Relaxed surfaces of K3Bi (P63/mmc)

Miller indices refer to the conventional cell with roughly a = 6.1 Å, c = 10.9 Å. A slab's termination, or an adsorbate's site, needn't be the most stable one. Unless it was free, the lattice is the bulk crystal's, which may come from another functional.

A (10-10) slab (6 Bi and 18 K atoms), relaxed in r2SCAN+rVV10:
24
Lattice="6.1268 0 0 0 10.8583 0 0 0 31.478" pbc="T T F"
K 0 2.715 7.808
K 3.063 6.253 9.504
K 3.063 10.034 9.504
Bi 3.063 2.715 9.673
Bi 0 8.144 11.084
K 0 0.898 11.349
K 0 4.531 11.349
K 3.063 8.144 12.953
K 3.063 2.715 13.187
K 0 6.322 14.815
K 0 9.965 14.815
Bi 0 2.715 14.97
Bi 3.063 8.144 16.508
K 3.063 0.893 16.663
K 3.063 4.536 16.663
K 0 8.144 18.291
K 0 2.715 18.525
K 3.063 6.327 20.129
K 3.063 9.961 20.129
Bi 3.063 2.715 20.394
Bi 0 8.144 21.805
K 0 0.824 21.974
K 0 4.605 21.974
K 3.063 8.144 23.67

A (10-10) slab (6 Bi and 18 K atoms), relaxed in r2SCAN+rVV10 with the first 8 atoms held:
24
Lattice="6.1268 0 0 0 10.8583 0 0 0 29.7093" pbc="T T F"
Bi 0 2.715 13.086
K 0 6.327 13.086
K 0 9.961 13.086
K 3.063 0.898 14.855
K 3.063 4.531 14.855
Bi 3.063 8.144 14.855
K 0 2.715 16.623
K 0 8.144 16.623
K 3.063 6.215 7.623
K 3.063 10.073 7.623
Bi 3.063 2.715 8.114
K 0 0.922 9.312
K 0 4.507 9.312
Bi 0 8.144 9.366
K 3.063 8.144 11.177
K 3.063 2.715 11.456
K 3.063 6.355 18.382
K 3.063 9.932 18.382
Bi 3.063 2.715 18.708
K 0 0.77 20.07
K 0 4.659 20.07
Bi 0 8.144 20.097
K 3.063 8.144 22.024
K 3.063 2.715 22.266

A (0001) slab (2 Bi and 6 K atoms), relaxed in r2SCAN+rVV10:
8
Lattice="6.1268 0 0 -3.0634 5.306 0 0 0 24.6229" pbc="T T F"
K 0 3.537 7.806
Bi 3.063 1.769 9.536
K 0 0 9.615
K 0 3.537 11.45
K 3.063 1.769 13.172
K 0 0 15.008
Bi 0 3.537 15.087
K 3.063 1.769 16.817

A (10-11) slab (6 Bi and 18 K atoms), relaxed in r2SCAN+rVV10:
24
Lattice="6.1268 0 0 3.0634 12.0854 0 0 0 29.061" pbc="T T F"
K 6.127 2.68 8.157
K 6.127 11.392 8.2
K 3.063 7.579 8.53
Bi 6.127 5.794 9.644
Bi 3.063 11.46 9.971
K 3.063 4.695 10.942
K 6.127 8.967 11.005
K 6.127 2.49 12.023
K 3.063 0.193 12.455
K 3.063 9.762 13.127
K 6.127 5.854 13.375
Bi 3.063 3.333 14.239
Bi 6.127 9.19 14.822
K 3.063 6.669 15.686
K 6.127 2.761 15.934
K 3.063 0.245 16.606
K 3.063 10.033 17.038
K 3.063 3.556 18.056
K 6.127 7.828 18.119
Bi 6.127 1.062 19.09
Bi 3.063 6.729 19.417
K 6.127 4.944 20.531
K 3.063 1.131 20.861
K 3.063 9.843 20.904

A (21-30) slab (12 Bi and 36 K atoms), relaxed in r2SCAN+rVV10 with the first 18 atoms held:
48
Lattice="10.8583 0 0 0 16.2101 0 0 0 27.5929" pbc="T T F"
K 2.715 11.579 11.791
K 8.144 11.579 11.791
Bi 2.715 8.105 12.459
K 6.327 8.105 12.459
K 9.961 8.105 12.459
K 0.898 4.631 13.128
K 4.531 4.631 13.128
Bi 8.144 4.631 13.128
K 2.715 1.158 13.796
K 8.144 1.158 13.796
Bi 2.715 13.894 14.465
K 6.327 13.894 14.465
K 9.961 13.894 14.465
K 0.898 10.421 15.133
K 4.531 10.421 15.133
Bi 8.144 10.421 15.133
K 2.715 6.947 15.802
K 8.144 6.947 15.802
K 2.715 0.032 7.75
K 6.26 12.922 8.434
K 10.027 12.922 8.434
Bi 2.715 12.836 8.642
K 0.768 9.598 9.043
K 4.661 9.598 9.043
Bi 8.144 9.448 9.215
K 8.144 6.047 9.625
K 2.715 5.63 9.741
K 6.231 2.103 10.527
K 10.057 2.103 10.527
Bi 2.715 2.262 10.541
Bi 8.144 15.116 11.013
K 0.918 14.992 11.176
K 4.512 14.992 11.176
K 6.347 3.533 16.417
K 9.941 3.533 16.417
Bi 2.715 3.41 16.58
Bi 8.144 0.053 17.052
K 0.801 0.213 17.066
K 4.628 0.213 17.066
K 8.144 12.895 17.852
K 2.715 12.479 17.968
Bi 2.715 9.078 18.378
K 6.197 8.928 18.55
K 10.09 8.928 18.55
Bi 8.144 5.69 18.951
K 0.831 5.604 19.159
K 4.598 5.604 19.159
K 8.144 2.284 19.843

A (20-21) slab (8 Bi and 24 K atoms), relaxed in r2SCAN+rVV10 with the first 14 atoms held:
32
Lattice="6.1268 0 0 3.0634 22.3554 0 0 0 27.1591" pbc="T T F"
K 3.063 6.652 11.647
K 6.127 14.11 11.649
Bi 6.127 0.958 12.077
Bi 6.127 17.619 12.507
K 6.127 4.467 12.934
K 3.063 11.926 12.936
K 6.127 21.129 13.364
K 6.127 7.997 13.797
K 3.063 2.303 14.226
K 3.063 17.2 14.225
Bi 6.127 11.506 14.654
Bi 3.063 5.812 15.084
K 6.127 0.118 15.513
K 6.127 15.015 15.512
K 6.127 13.267 7.748
K 3.064 5.839 7.846
K 3.063 9.432 8.546
K 6.127 3.37 9.374
Bi 3.063 12.756 9.536
Bi 6.127 6.99 9.622
K 3.063 0.687 10.226
K 3.063 16.201 10.386
K 6.127 10.545 10.787
K 3.063 19.772 11.404
K 3.063 9.256 15.917
K 6.127 18.412 16.367
K 3.063 12.945 16.802
K 6.127 5.113 16.908
Bi 6.127 21.792 16.939
Bi 3.063 16.388 17.621
K 3.063 20.111 18.468
K 6.127 16.01 19.456

A (10-10) slab with N added as an adsorbate (4 Bi, 12 K and 1 N atoms, net moment 1.3 μB), relaxed in RPBE with the first 12 atoms held:
17
Lattice="6.3804 0 0 0 11.3428 0 0 0 26.6112" pbc="T T F"
K 0 2.836 6.652
K 3.19 6.484 8.268
K 3.19 10.53 8.268
Bi 3.19 2.836 8.567
Bi 0 8.507 9.878
K 0 0.886 10.255
K 0 4.785 10.255
K 3.19 8.507 11.848
K 3.19 2.836 12.263
K 0 6.558 13.856
K 0 10.457 13.856
Bi 0 2.836 14.234
Bi 3.176 8.562 15.571
K 3.218 0.982 15.872
K 3.269 4.84 16.077
N 3.711 7.234 17.164
K 6.331 7.836 17.64

A (10-10) slab (4 Bi and 12 K atoms), relaxed in RPBE with the first 12 atoms held:
16
Lattice="6.3804 0 0 0 11.3428 0 0 0 26.6112" pbc="T T F"
K 0 2.836 6.652
K 3.19 6.484 8.268
K 3.19 10.53 8.268
Bi 3.19 2.836 8.567
Bi 0 8.507 9.878
K 0 0.886 10.255
K 0 4.785 10.255
K 3.19 8.507 11.848
K 3.19 2.836 12.263
K 0 6.558 13.856
K 0 10.457 13.856
Bi 0 2.836 14.234
Bi 3.193 8.506 15.546
K 3.191 0.814 15.821
K 3.19 4.856 15.824
K 0.003 8.504 17.446
